Relaxed point defects in Ag2CO3 (P21/m)

Each is one defect in a periodic cell, named by the atoms that it adds and removes. Nearby atoms may have rearranged, and its site needn't be the most stable one. Unless it was free, the lattice is the bulk crystal's, which may come from another functional.

O in place of one C atom (Ag24C11O37, charge +2, atomic moments summing to 2 μB), loosely relaxed in r2SCAN:
72
Lattice="-9.8024 0 0.1287 -4.4254 0 -9.4701 -4.9012 -9.6443 0.0644" pbc="T T T"
O -9.446 -7.089 -9.4
O -14.024 -2.325 -9.278
Ag -8.404 -5.232 -8.859
C -8.039 -2.237 -8.866
C -12.859 -2.327 -8.7
Ag -13.354 -8.792 -8.552
Ag -13.295 -5.408 -8.611
O -7.425 -3.339 -8.626
Ag -18.14 -8.863 -8.518
O -7.48 -1.127 -8.548
O -12.269 -3.435 -8.412
O -12.284 -1.205 -8.411
O -6.863 -5.728 -7.531
O -11.449 -8.432 -7.107
O -11.389 -6.206 -7.139
Ag -5.573 -4.226 -7.033
Ag -10.372 -0.851 -6.964
Ag -5.556 -0.777 -7.05
Ag -10.439 -4.227 -6.881
O -16.347 -8.558 -6.784
C -10.841 -7.329 -6.833
O -15.786 -7.455 -6.281
O -14.372 -7.499 -6.294
O -4.428 -2.542 -6.293
O -9.68 -7.368 -6.247
O -9.219 -2.54 -6.136
Ag -8.412 -5.662 -5.682
C -13.074 -2.546 -5.563
Ag -8.576 -9.118 -5.485
Ag -13.435 -5.66 -5.496
C -8.061 -2.558 -5.543
Ag -13.36 -9.173 -5.386
O -12.506 -3.665 -5.271
O -7.444 -1.462 -5.279
O -12.494 -1.438 -5.26
O -7.522 -3.678 -5.219
O -11.563 -6.175 -4.013
O -11.558 -8.402 -3.917
O -6.729 -8.385 -3.864
O -6.716 -6.156 -3.939
Ag -10.564 -4.191 -3.837
Ag -5.681 -4.187 -3.839
C -10.981 -7.27 -3.669
C -6.129 -7.265 -3.659
Ag -10.635 -0.72 -3.746
Ag -5.669 -0.684 -3.714
O -9.828 -7.246 -3.078
O -4.546 -2.431 -3.08
O -14.724 -7.25 -3.031
O -9.458 -2.43 -3.006
C -3.373 -2.422 -2.511
Ag -13.576 -5.491 -2.357
C -8.303 -2.403 -2.412
Ag -13.602 -8.973 -2.297
Ag -8.696 -5.499 -2.326
Ag -8.664 -8.937 -2.241
O -2.8 -1.308 -2.213
O -12.587 -3.536 -2.116
O -7.722 -3.509 -2.104
O -7.729 -1.282 -2.13
O -11.732 -5.998 -0.907
O -6.784 -6.005 -0.805
O -11.817 -8.214 -0.734
O -6.781 -8.231 -0.737
Ag -5.921 -3.997 -0.705
Ag -0.934 -0.584 -0.67
Ag -10.727 -4.048 -0.627
Ag -5.91 -0.499 -0.618
C -11.194 -7.1 -0.523
C -6.198 -7.112 -0.493
O -10.03 -7.103 0.046
O -4.791 -2.254 0.045

O in place of one C atom (Ag24C11O37, charge -2), loosely relaxed in r2SCAN:
72
Lattice="-9.8024 0 0.1287 -4.4254 0 -9.4701 -4.9012 -9.6443 0.0644" pbc="T T T"
O -14.051 -2.478 -9.265
O -9.15 -2.338 -9.332
Ag -8.463 -5.487 -8.797
C -7.954 -2.348 -8.797
Ag -18.267 -8.981 -8.678
C -12.857 -2.471 -8.727
O -12.265 -3.577 -8.454
O -7.4 -3.474 -8.537
O -12.295 -1.344 -8.482
O -7.352 -1.241 -8.544
Ag -13.254 -8.815 -8.349
Ag -13.266 -5.651 -8.332
O -10.964 -8.344 -7.51
O -10.955 -6.121 -7.513
O -16.111 -7.226 -7.232
O -7.093 -6.033 -7.092
O -16.911 -8.407 -6.962
C -10.595 -7.234 -6.966
Ag -5.454 -0.71 -6.985
Ag -5.648 -4.366 -6.935
Ag -10.353 -4.116 -6.899
Ag -10.546 -0.449 -6.905
O -13.585 -7.243 -6.63
O -4.468 -2.511 -6.188
O -9.374 -2.318 -6.101
O -9.858 -7.237 -5.908
Ag -13.303 -8.942 -5.537
Ag -13.311 -5.546 -5.515
C -13.1 -2.469 -5.486
C -8.199 -2.362 -5.537
Ag -8.59 -8.94 -5.27
Ag -8.589 -5.538 -5.26
O -7.619 -3.48 -5.303
O -12.517 -1.349 -5.261
O -7.612 -1.263 -5.197
O -12.524 -3.566 -5.128
O -6.678 -8.353 -3.963
O -6.67 -6.121 -3.973
Ag -5.636 -4.159 -3.948
Ag -10.534 -0.67 -3.914
O -11.64 -8.348 -3.767
C -6.072 -7.238 -3.757
O -11.632 -6.115 -3.774
Ag -5.706 -0.682 -3.76
Ag -10.607 -4.136 -3.686
C -11.033 -7.233 -3.565
O -14.657 -7.24 -3.177
O -9.812 -7.234 -3.122
O -4.574 -2.435 -3.006
O -9.475 -2.384 -2.935
C -3.384 -2.419 -2.477
C -8.286 -2.404 -2.405
O -2.801 -1.291 -2.262
Ag -13.618 -8.972 -2.227
Ag -8.733 -8.945 -2.215
Ag -13.621 -5.506 -2.215
Ag -8.75 -5.52 -2.198
O -7.717 -3.533 -2.169
O -7.684 -1.305 -2.116
O -12.595 -3.517 -2.042
O -6.849 -8.352 -0.93
O -6.842 -6.111 -0.94
Ag -0.979 -0.753 -0.818
O -11.76 -8.343 -0.711
C -6.244 -7.232 -0.746
O -11.753 -6.117 -0.718
Ag -5.89 -4.063 -0.739
C -11.123 -7.231 -0.533
Ag -5.803 -0.569 -0.486
O -4.995 -7.232 -0.385
Ag -10.707 -4.25 -0.399
O -9.87 -7.233 -0.246

O in place of one C atom (Ag24C11O37, charge -4), relaxed in r2SCAN:
72
Lattice="-9.8024 0 0.1287 -4.4254 0 -9.4701 -4.9012 -9.6443 0.0644" pbc="T T T"
O -13.992 -2.468 -9.332
O -9.102 -2.367 -9.303
Ag -8.486 -5.462 -8.831
C -12.796 -2.474 -8.807
C -7.893 -2.368 -8.824
Ag -18.289 -8.989 -8.633
O -12.181 -3.584 -8.617
O -7.314 -3.488 -8.582
O -7.278 -1.258 -8.602
O -12.244 -1.357 -8.502
Ag -13.187 -8.919 -8.171
Ag -13.203 -5.578 -8.241
O -10.876 -8.331 -7.485
O -10.896 -6.111 -7.468
O -16.21 -7.237 -7.155
O -7.234 -6.073 -7.052
Ag -5.632 -4.418 -6.984
O -16.98 -8.445 -6.883
O -13.624 -7.24 -6.923
C -10.542 -7.22 -6.921
Ag -10.302 -4.087 -6.903
Ag -5.434 -0.724 -6.929
Ag -10.517 -0.407 -6.864
O -4.327 -2.504 -6.302
O -9.313 -2.264 -6.155
O -9.846 -7.221 -5.842
C -12.966 -2.475 -5.586
C -8.12 -2.286 -5.623
O -12.324 -3.57 -5.391
O -7.561 -3.418 -5.372
O -7.521 -1.183 -5.355
Ag -13.581 -8.678 -5.259
Ag -13.568 -5.727 -5.322
Ag -8.629 -8.971 -5.167
Ag -8.569 -5.481 -5.182
O -12.47 -1.35 -5.195
Ag -5.641 -4.13 -4.097
O -6.772 -8.408 -3.858
Ag -10.534 -0.7 -3.907
O -11.711 -8.36 -3.796
O -6.822 -6.178 -3.752
O -11.707 -6.122 -3.819
Ag -10.641 -4.124 -3.754
Ag -5.738 -0.73 -3.8
C -6.194 -7.284 -3.626
C -11.103 -7.24 -3.597
O -9.894 -7.237 -3.151
O -14.747 -7.279 -3.115
O -9.428 -2.407 -2.935
O -4.557 -2.417 -2.885
C -3.333 -2.369 -2.46
C -8.225 -2.441 -2.45
Ag -13.654 -5.45 -2.284
O -7.65 -3.578 -2.273
O -2.767 -1.228 -2.259
Ag -13.635 -9.007 -2.181
Ag -8.841 -8.933 -2.097
Ag -8.8 -5.543 -2.138
O -12.48 -3.454 -2.101
O -7.61 -1.352 -2.148
O -6.885 -8.359 -0.879
Ag -5.837 -4.065 -0.878
O -6.905 -6.126 -0.825
Ag -0.959 -0.749 -0.847
O -11.821 -8.344 -0.702
C -6.283 -7.238 -0.685
O -11.816 -6.116 -0.727
C -11.16 -7.229 -0.585
O -9.899 -7.232 -0.389
O -5.021 -7.238 -0.37
Ag -10.7 -4.253 -0.409
Ag -5.805 -0.569 -0.398

O in place of one C atom (Ag24C11O37, charge -6), loosely relaxed in r2SCAN:
72
Lattice="-9.8024 0 0.1287 -4.4254 0 -9.4701 -4.9012 -9.6443 0.0644" pbc="T T T"
O -9.034 -2.395 -9.346
O -13.981 -2.516 -9.131
Ag -8.481 -5.547 -8.972
C -7.835 -2.462 -8.859
Ag -18.324 -9.162 -8.736
C -12.751 -2.579 -8.713
O -7.323 -3.619 -8.615
O -7.16 -1.396 -8.632
O -12.175 -3.714 -8.532
O -12.108 -1.488 -8.491
Ag -13.265 -5.764 -8.311
Ag -13.061 -9.097 -8.104
O -10.795 -8.387 -7.386
O -10.938 -6.172 -7.4
O -16.342 -7.343 -7.115
O -7.518 -6.293 -7.069
O -17.013 -8.632 -6.958
Ag -15.492 -4.734 -6.986
Ag -10.285 -4.1 -7.035
Ag -5.352 -0.837 -6.971
O -13.651 -7.473 -6.924
C -10.535 -7.256 -6.84
Ag -10.423 -0.405 -6.806
O -9.238 -2.278 -6.334
O -13.833 -2.449 -6.215
C -8.065 -2.263 -5.76
O -9.87 -7.204 -5.736
O -7.463 -1.149 -5.58
Ag -13.424 -5.679 -5.501
C -12.759 -2.375 -5.514
O -12.02 -3.412 -5.359
O -7.536 -3.381 -5.411
Ag -8.612 -8.957 -5.206
Ag -8.65 -5.392 -5.174
Ag -13.841 -8.501 -5.023
O -12.434 -1.26 -4.932
Ag -5.427 -3.942 -4.498
Ag -5.789 -0.661 -3.942
O -11.766 -8.251 -3.804
O -11.712 -6.014 -3.826
Ag -10.641 -0.527 -3.758
O -7.066 -7.93 -3.737
O -6.862 -5.703 -3.739
C -11.148 -7.15 -3.581
C -6.364 -6.878 -3.567
Ag -10.601 -4.03 -3.587
O -5.122 -6.986 -3.199
O -9.129 -2.447 -3.199
O -9.962 -7.181 -3.082
O -4.616 -2.408 -2.957
Ag -3.939 -5.312 -2.53
C -8.054 -2.517 -2.49
C -3.443 -2.357 -2.436
O -7.322 -1.483 -2.282
Ag -13.622 -8.995 -2.186
Ag -8.88 -8.912 -2.134
Ag -8.831 -5.554 -2.078
O -12.574 -3.444 -2.079
O -2.923 -1.23 -2.113
O -7.717 -3.642 -1.959
Ag -10.661 -0.845 -0.983
O -11.832 -6.151 -0.752
O -6.956 -6.149 -0.783
Ag -5.86 -4.077 -0.78
O -11.856 -8.378 -0.714
O -7.028 -8.383 -0.701
C -11.192 -7.268 -0.593
C -6.38 -7.288 -0.595
O -9.937 -7.302 -0.374
Ag -10.677 -4.257 -0.411
Ag -5.794 -0.589 -0.38
O -5.112 -7.307 -0.306

O in place of one C atom (Ag24C11O37, charge +1, atomic moments summing to 2.8 μB), loosely relaxed in r2SCAN:
72
Lattice="-9.8024 0 0.1287 -4.4254 0 -9.4701 -4.9012 -9.6443 0.0644" pbc="T T T"
O -14.01 -2.333 -9.261
Ag -8.398 -5.241 -8.913
C -8.02 -2.229 -8.897
O -7.395 -3.333 -8.706
C -12.841 -2.341 -8.695
Ag -13.298 -5.418 -8.61
O -7.457 -1.125 -8.568
Ag -18.148 -8.89 -8.517
Ag -13.354 -8.789 -8.471
O -12.261 -3.461 -8.422
O -12.255 -1.229 -8.402
O -7.066 -5.641 -7.338
O -11.399 -8.416 -7.072
O -11.365 -6.187 -7.123
Ag -5.525 -0.77 -7.08
Ag -10.464 -4.169 -6.956
Ag -5.613 -4.21 -7.044
Ag -10.339 -0.85 -6.963
O -16.314 -8.587 -6.826
C -10.806 -7.302 -6.819
O -15.765 -7.474 -6.299
O -14.344 -7.509 -6.299
O -4.42 -2.538 -6.312
O -9.632 -7.329 -6.246
O -9.209 -2.533 -6.154
Ag -8.471 -5.595 -5.634
C -13.067 -2.556 -5.579
Ag -8.55 -9.111 -5.464
Ag -13.456 -5.644 -5.536
C -8.063 -2.555 -5.545
Ag -13.331 -9.173 -5.341
O -12.51 -3.682 -5.292
O -12.48 -1.454 -5.274
O -7.421 -1.475 -5.293
O -7.557 -3.686 -5.188
O -11.576 -6.183 -4.025
O -11.556 -8.41 -3.91
O -6.765 -8.392 -3.875
O -6.748 -6.157 -3.932
Ag -5.675 -4.188 -3.851
Ag -10.572 -4.201 -3.829
Ag -10.647 -0.719 -3.766
C -10.985 -7.272 -3.67
C -6.164 -7.27 -3.669
Ag -5.631 -0.659 -3.692
O -14.754 -7.267 -3.057
O -9.835 -7.243 -3.082
O -4.544 -2.431 -3.084
O -9.476 -2.429 -3.012
C -3.361 -2.43 -2.532
Ag -13.567 -5.531 -2.369
C -8.315 -2.406 -2.424
Ag -13.618 -8.971 -2.267
Ag -8.698 -5.521 -2.29
Ag -8.647 -8.905 -2.152
O -12.576 -3.551 -2.169
O -2.789 -1.32 -2.223
O -7.74 -3.516 -2.115
O -7.739 -1.287 -2.149
O -11.752 -5.992 -0.84
O -6.784 -6.011 -0.786
Ag -5.894 -3.992 -0.759
O -11.827 -8.215 -0.714
O -6.793 -8.242 -0.71
Ag -10.717 -4.026 -0.659
Ag -0.946 -0.615 -0.708
Ag -5.898 -0.491 -0.626
C -11.205 -7.102 -0.495
C -6.205 -7.123 -0.484
O -10.029 -7.113 0.052
O -5.018 -7.11 0.059
O -4.79 -2.248 0.057

O in place of one C atom (Ag24C11O37, charge -1, atomic moments summing to 0.9 μB), loosely relaxed in r2SCAN:
72
Lattice="-9.8024 0 0.1287 -4.4254 0 -9.4701 -4.9012 -9.6443 0.0644" pbc="T T T"
O -9.155 -2.332 -9.31
O -14.056 -2.49 -9.246
Ag -8.466 -5.411 -8.792
C -7.966 -2.342 -8.764
Ag -18.276 -9.069 -8.693
C -12.871 -2.483 -8.695
O -7.416 -3.474 -8.489
O -7.364 -1.238 -8.51
Ag -13.291 -8.772 -8.357
O -12.282 -3.584 -8.411
O -12.309 -1.348 -8.446
Ag -13.32 -5.698 -8.292
O -16.135 -7.224 -7.513
O -11.168 -8.346 -7.295
O -11.15 -6.119 -7.314
O -6.96 -6.072 -7.17
O -16.772 -8.373 -7.059
Ag -5.479 -0.723 -6.992
C -10.656 -7.233 -6.894
Ag -5.61 -4.301 -6.934
Ag -10.378 -4.109 -6.894
Ag -10.499 -0.524 -6.941
O -14.036 -7.233 -6.438
O -4.44 -2.491 -6.183
O -9.652 -7.235 -6.084
O -9.346 -2.337 -6.101
C -8.167 -2.351 -5.553
Ag -13.357 -8.934 -5.523
Ag -13.356 -5.549 -5.475
C -13.067 -2.476 -5.494
Ag -8.551 -8.987 -5.33
Ag -8.56 -5.488 -5.294
O -7.567 -3.461 -5.313
O -12.461 -1.362 -5.281
O -7.591 -1.239 -5.238
O -12.505 -3.581 -5.142
O -6.675 -8.347 -3.969
O -6.661 -6.117 -3.979
O -11.588 -8.345 -3.927
O -11.572 -6.113 -3.93
Ag -5.662 -4.138 -3.897
Ag -10.551 -0.687 -3.901
Ag -5.683 -0.666 -3.757
C -10.985 -7.233 -3.685
C -6.078 -7.234 -3.729
Ag -10.582 -4.15 -3.66
O -9.788 -7.238 -3.189
O -14.691 -7.238 -3.072
O -4.576 -2.42 -3.003
O -9.475 -2.391 -2.934
C -3.387 -2.413 -2.471
C -8.289 -2.407 -2.4
Ag -13.608 -8.988 -2.271
O -2.797 -1.288 -2.262
Ag -8.687 -8.915 -2.224
Ag -8.705 -5.558 -2.187
Ag -13.608 -5.493 -2.242
O -7.718 -3.534 -2.159
O -2.804 -3.514 -2.156
O -7.689 -1.304 -2.112
O -6.806 -6.115 -0.857
O -6.817 -8.351 -0.839
O -11.739 -8.344 -0.809
O -11.731 -6.115 -0.815
Ag -1 -0.789 -0.82
Ag -5.919 -4.03 -0.724
C -11.107 -7.231 -0.627
C -6.226 -7.233 -0.61
Ag -5.782 -0.565 -0.534
Ag -10.686 -4.261 -0.429
O -9.861 -7.231 -0.298
O -5.01 -7.234 -0.129

O in place of one C atom (Ag24C11O37, charge -3, atomic moments summing to 0.8 μB), loosely relaxed in r2SCAN:
72
Lattice="-9.8024 0 0.1287 -4.4254 0 -9.4701 -4.9012 -9.6443 0.0644" pbc="T T T"
O -14.01 -2.498 -9.286
O -9.117 -2.321 -9.325
C -12.814 -2.507 -8.762
C -7.913 -2.313 -8.821
Ag -8.49 -5.373 -8.742
Ag -18.284 -9.08 -8.606
O -7.312 -1.197 -8.603
O -12.22 -3.623 -8.536
O -7.331 -3.426 -8.549
O -12.238 -1.392 -8.485
Ag -13.239 -5.656 -8.25
Ag -13.246 -8.826 -8.236
O -16.617 -7.238 -7.677
O -11.066 -8.343 -7.314
O -11.064 -6.112 -7.31
O -7.046 -6.049 -7.029
Ag -5.47 -0.75 -6.951
O -16.836 -8.42 -6.885
O -13.964 -7.237 -6.851
C -10.6 -7.229 -6.873
Ag -5.56 -4.422 -6.912
Ag -10.36 -4.07 -6.881
Ag -10.456 -0.412 -6.871
O -4.39 -2.549 -6.246
O -9.304 -2.276 -6.127
O -9.658 -7.23 -5.997
C -8.11 -2.304 -5.595
C -13.016 -2.519 -5.549
Ag -8.576 -9.017 -5.255
Ag -13.478 -8.708 -5.34
Ag -13.47 -5.767 -5.345
O -12.409 -3.617 -5.278
O -7.548 -3.435 -5.339
O -12.471 -1.388 -5.258
O -7.507 -1.204 -5.324
Ag -8.568 -5.45 -5.248
Ag -5.646 -4.15 -4.007
Ag -10.554 -0.688 -3.951
O -11.615 -8.349 -3.894
O -11.617 -6.115 -3.887
O -6.771 -8.364 -3.829
O -6.774 -6.13 -3.817
C -11.005 -7.232 -3.676
Ag -10.597 -4.133 -3.692
Ag -5.687 -0.682 -3.747
C -6.177 -7.247 -3.619
O -9.794 -7.235 -3.242
O -14.749 -7.247 -3.044
O -4.546 -2.426 -2.994
O -9.445 -2.393 -2.93
C -3.342 -2.397 -2.502
C -8.245 -2.422 -2.434
O -2.759 -1.269 -2.291
Ag -13.647 -9.003 -2.244
Ag -13.651 -5.475 -2.231
O -7.663 -3.549 -2.22
O -7.639 -1.32 -2.155
Ag -8.749 -8.91 -2.075
Ag -8.747 -5.556 -2.101
O -12.539 -3.499 -2.099
Ag -0.976 -0.789 -0.859
O -6.808 -8.353 -0.805
O -11.81 -8.332 -0.828
O -11.805 -6.111 -0.813
O -6.819 -6.124 -0.798
Ag -5.865 -4.038 -0.801
C -11.153 -7.224 -0.681
C -6.216 -7.235 -0.573
O -9.889 -7.227 -0.454
Ag -5.815 -0.554 -0.461
Ag -10.717 -4.252 -0.406
O -4.993 -7.232 -0.124

Ag in place of one O atom (Ag25C12O35, charge +1), loosely relaxed in r2SCAN:
72
Lattice="-9.8024 0 0.1287 -4.4254 0 -9.4701 -4.9012 -9.6443 0.0644" pbc="T T T"
O -9.115 -2.466 -9.356
O -14.005 -2.391 -9.254
Ag -13.329 -9.148 -9.067
C -7.944 -2.445 -8.804
Ag -13.228 -5.446 -8.715
C -12.813 -2.377 -8.727
Ag -8.369 -5.525 -8.598
O -7.383 -1.295 -8.58
Ag -18.217 -8.965 -8.47
O -12.219 -3.491 -8.479
O -7.334 -3.525 -8.481
O -12.226 -1.261 -8.462
O -6.463 -6.075 -7.172
O -11.416 -5.985 -7.114
Ag -5.662 -0.65 -7.059
O -16.418 -8.293 -6.974
O -11.625 -8.197 -6.965
Ag -5.417 -4.112 -6.993
Ag -13.714 -7.536 -6.922
C -15.738 -7.221 -6.905
Ag -10.412 -4.042 -6.941
Ag -10.322 -0.562 -6.866
C -10.902 -7.124 -6.819
O -9.692 -7.226 -6.384
O -9.249 -2.358 -6.19
O -4.389 -2.35 -6.231
C -13.01 -2.354 -5.555
C -8.067 -2.402 -5.644
Ag -8.608 -8.967 -5.547
Ag -8.529 -5.512 -5.512
O -7.52 -3.526 -5.35
O -7.455 -1.293 -5.407
O -12.431 -3.466 -5.279
O -12.425 -1.231 -5.293
Ag -13.481 -5.503 -5.161
Ag -13.529 -9.042 -4.758
O -6.691 -6.123 -4.062
O -6.704 -8.354 -4.03
O -11.582 -6.154 -3.944
Ag -10.61 -4.141 -3.866
Ag -5.69 -0.781 -3.931
O -11.548 -8.382 -3.823
C -6.114 -7.236 -3.782
Ag -5.722 -4.165 -3.762
C -10.967 -7.25 -3.666
Ag -10.707 -0.691 -3.591
O -9.741 -7.216 -3.226
O -14.715 -7.237 -3.144
O -4.562 -2.47 -3.033
O -9.526 -2.413 -2.981
Ag -8.703 -9.009 -2.464
C -3.388 -2.456 -2.479
C -8.331 -2.392 -2.468
Ag -8.707 -5.464 -2.34
O -7.759 -1.257 -2.264
Ag -13.594 -5.553 -2.169
O -7.721 -3.486 -2.173
O -2.821 -1.323 -2.212
O -12.591 -3.554 -2.067
Ag -13.673 -8.883 -1.95
O -6.823 -8.371 -0.875
O -6.833 -6.14 -0.884
Ag -5.985 -0.875 -0.868
O -11.736 -8.366 -0.68
O -11.727 -6.124 -0.745
Ag -0.966 -0.713 -0.659
C -6.25 -7.25 -0.591
Ag -5.83 -4.181 -0.637
Ag -10.745 -4.091 -0.63
C -11.128 -7.244 -0.548
O -9.862 -7.248 -0.194
O -5.082 -7.243 -0.02

Ag in place of one O atom (Ag25C12O35, charge -1), loosely relaxed in r2SCAN:
72
Lattice="-9.8024 0 0.1287 -4.4254 0 -9.4701 -4.9012 -9.6443 0.0644" pbc="T T T"
O -9.497 -7.377 -9.386
O -13.994 -2.474 -9.334
C -7.758 -2.634 -8.882
O -6.986 -1.619 -8.759
Ag -18.232 -9.216 -8.726
Ag -13.068 -9.199 -8.659
C -12.862 -2.56 -8.708
Ag -8.468 -5.642 -8.544
Ag -13.409 -5.86 -8.354
O -12.336 -3.697 -8.443
O -12.282 -1.461 -8.365
O -7.439 -3.739 -8.285
Ag -15.549 -8.447 -8.011
Ag -10.031 -1.269 -7.475
O -11.38 -8.419 -7.147
O -11.523 -6.196 -7.051
O -6.604 -5.904 -6.966
Ag -10.503 -4.165 -6.958
Ag -5.534 -3.987 -6.948
C -10.847 -7.273 -6.848
Ag -5.348 -0.498 -6.796
O -9.66 -7.235 -6.361
C -15.925 -7.001 -6.415
O -4.33 -2.286 -6.316
Ag -7.621 -8.617 -6.099
Ag -13.605 -9.066 -5.775
O -14.8 -7.042 -5.784
O -9.45 -2.545 -5.734
C -12.967 -2.268 -5.595
C -8.185 -2.507 -5.407
Ag -8.684 -5.548 -5.283
Ag -13.473 -5.349 -5.33
O -12.385 -3.376 -5.307
O -7.582 -1.382 -5.279
O -12.438 -1.142 -5.316
O -7.571 -3.614 -5.191
O -11.706 -8.27 -4.129
O -11.664 -6.039 -3.979
Ag -10.606 -0.749 -3.96
Ag -5.718 -0.534 -3.858
O -6.776 -8.331 -3.814
C -11.066 -7.183 -3.849
O -6.778 -6.1 -3.754
Ag -5.749 -4.087 -3.815
Ag -10.623 -4.095 -3.635
O -9.84 -7.21 -3.45
C -6.189 -7.223 -3.529
O -4.647 -2.302 -3.119
O -14.799 -7.228 -2.876
O -9.436 -2.394 -2.83
C -3.438 -2.309 -2.627
Ag -13.65 -9.014 -2.431
Ag -3.883 -5.421 -2.378
O -2.847 -1.188 -2.419
C -8.245 -2.387 -2.319
Ag -8.767 -8.792 -2.22
Ag -8.695 -5.53 -2.187
O -12.644 -3.418 -2.246
O -7.667 -1.248 -2.079
O -7.644 -3.485 -2.05
O -11.905 -8.028 -1.112
Ag -0.985 -0.837 -1.052
C -11.27 -6.955 -0.852
O -11.909 -5.828 -0.784
O -6.874 -8.42 -0.729
O -6.826 -6.189 -0.658
Ag -5.822 -0.627 -0.73
O -9.99 -6.976 -0.623
Ag -5.843 -4.174 -0.57
Ag -10.698 -4.129 -0.467
C -6.266 -7.322 -0.442
O -4.432 -2.573 -0.101

Ag in place of one O atom (Ag25C12O35, charge -3), loosely relaxed in r2SCAN:
72
Lattice="-9.8024 0 0.1287 -4.4254 0 -9.4701 -4.9012 -9.6443 0.0644" pbc="T T T"
O -8.976 -2.369 -9.395
O -13.91 -2.461 -9.291
Ag -8.547 -5.356 -9.005
C -7.782 -2.392 -8.869
Ag -18.387 -9.127 -8.832
C -12.705 -2.425 -8.797
O -7.121 -1.309 -8.698
O -12.028 -3.499 -8.634
O -7.285 -3.539 -8.543
O -12.211 -1.271 -8.482
Ag -13.134 -5.649 -8.351
Ag -13.153 -8.852 -8.281
O -10.978 -8.336 -7.391
O -10.952 -6.112 -7.427
O -7.633 -8.296 -7.12
C -6.998 -7.179 -7.073
O -7.632 -6.063 -7.099
Ag -15.299 -4.514 -7.025
Ag -10.299 -4.013 -6.978
Ag -5.407 -0.786 -7.007
Ag -10.453 -0.251 -6.998
C -10.617 -7.22 -6.857
Ag -14.73 -7.222 -6.659
O -9.092 -2.392 -6.123
O -4.251 -2.418 -6.056
O -9.961 -7.211 -5.754
Ag -13.046 -5.452 -5.613
C -7.929 -2.512 -5.585
Ag -13.131 -8.988 -5.523
C -12.841 -2.287 -5.501
O -12.322 -1.112 -5.362
O -7.457 -3.672 -5.277
O -7.216 -1.464 -5.332
O -12.136 -3.323 -5.201
Ag -8.728 -8.96 -5.096
Ag -8.756 -5.462 -5.108
Ag -5.401 -4.257 -4.364
Ag -10.343 -0.585 -4.217
O -11.697 -8.372 -3.766
O -6.784 -8.345 -3.773
O -11.7 -6.128 -3.775
O -6.746 -6.103 -3.847
C -11.095 -7.247 -3.553
C -6.174 -7.228 -3.624
Ag -5.723 -0.739 -3.633
Ag -10.629 -4.108 -3.536
O -14.732 -7.237 -3.09
O -9.896 -7.249 -3.085
O -4.606 -2.55 -2.951
O -9.503 -2.297 -2.876
C -3.393 -2.479 -2.503
C -8.291 -2.374 -2.416
O -2.807 -1.344 -2.398
Ag -13.632 -8.979 -2.258
Ag -13.644 -5.501 -2.294
O -7.737 -3.517 -2.257
Ag -8.719 -5.56 -2.177
Ag -8.731 -8.951 -2.128
O -7.649 -1.295 -2.114
O -12.574 -3.561 -2.036
Ag -0.988 -0.855 -1.082
Ag -5.879 -3.974 -1.011
O -6.901 -8.367 -0.78
O -6.884 -6.121 -0.83
O -11.742 -8.373 -0.709
O -11.726 -6.143 -0.73
C -11.092 -7.26 -0.579
C -6.288 -7.245 -0.649
Ag -10.605 -4.25 -0.428
Ag -5.716 -0.596 -0.432
O -9.827 -7.27 -0.344
O -5.026 -7.246 -0.333

Ag in place of one O atom (Ag25C12O35, charge -2, atomic moments summing to 0.8 μB), loosely relaxed in r2SCAN:
72
Lattice="-9.8024 0 0.1287 -4.4254 0 -9.4701 -4.9012 -9.6443 0.0644" pbc="T T T"
O -8.974 -2.371 -9.381
O -13.909 -2.461 -9.295
Ag -8.545 -5.334 -8.988
Ag -18.385 -9.144 -8.867
C -12.705 -2.417 -8.8
C -7.784 -2.4 -8.849
O -7.119 -1.322 -8.669
O -12.021 -3.483 -8.628
O -7.29 -3.551 -8.523
O -12.217 -1.256 -8.49
Ag -13.11 -5.617 -8.369
Ag -13.148 -8.873 -8.3
O -10.986 -6.112 -7.387
O -11.039 -8.338 -7.313
O -7.601 -8.337 -7.105
O -7.488 -6.074 -7.098
C -7.02 -7.234 -7.048
Ag -15.232 -4.426 -7.009
Ag -10.308 -4.014 -6.969
Ag -5.4 -0.766 -6.988
Ag -10.423 -0.321 -6.999
C -10.613 -7.218 -6.837
Ag -14.708 -7.201 -6.729
O -9.126 -2.386 -6.101
O -4.267 -2.406 -6.055
O -9.844 -7.204 -5.81
Ag -13.102 -5.408 -5.585
C -7.945 -2.497 -5.596
Ag -13.205 -9.017 -5.501
C -12.849 -2.284 -5.514
O -12.321 -1.109 -5.407
O -7.444 -3.659 -5.342
O -7.246 -1.446 -5.324
O -12.153 -3.318 -5.198
Ag -8.744 -5.423 -5.1
Ag -8.738 -8.992 -5.03
Ag -5.451 -4.218 -4.29
Ag -10.416 -0.638 -4.15
O -11.687 -8.366 -3.852
O -11.687 -6.122 -3.859
O -6.715 -6.116 -3.899
O -6.758 -8.351 -3.792
C -11.089 -7.243 -3.62
C -6.148 -7.234 -3.638
Ag -5.751 -0.721 -3.59
Ag -10.65 -4.134 -3.512
O -14.718 -7.239 -3.068
O -9.905 -7.247 -3.121
O -4.621 -2.513 -2.956
O -9.514 -2.347 -2.895
C -3.405 -2.456 -2.509
C -8.303 -2.406 -2.431
O -2.813 -1.323 -2.407
Ag -13.637 -9 -2.281
Ag -13.641 -5.488 -2.289
O -7.731 -3.54 -2.275
Ag -8.709 -5.585 -2.168
Ag -8.726 -8.927 -2.091
O -7.681 -1.315 -2.125
O -12.597 -3.542 -2.041
Ag -1.009 -0.886 -1.074
Ag -5.883 -3.954 -0.998
O -6.869 -8.363 -0.762
O -6.858 -6.116 -0.829
O -11.742 -8.377 -0.735
O -11.729 -6.145 -0.747
C -11.092 -7.262 -0.61
C -6.268 -7.237 -0.616
O -9.825 -7.27 -0.376
Ag -10.605 -4.257 -0.426
Ag -5.725 -0.608 -0.44
O -5.016 -7.233 -0.247
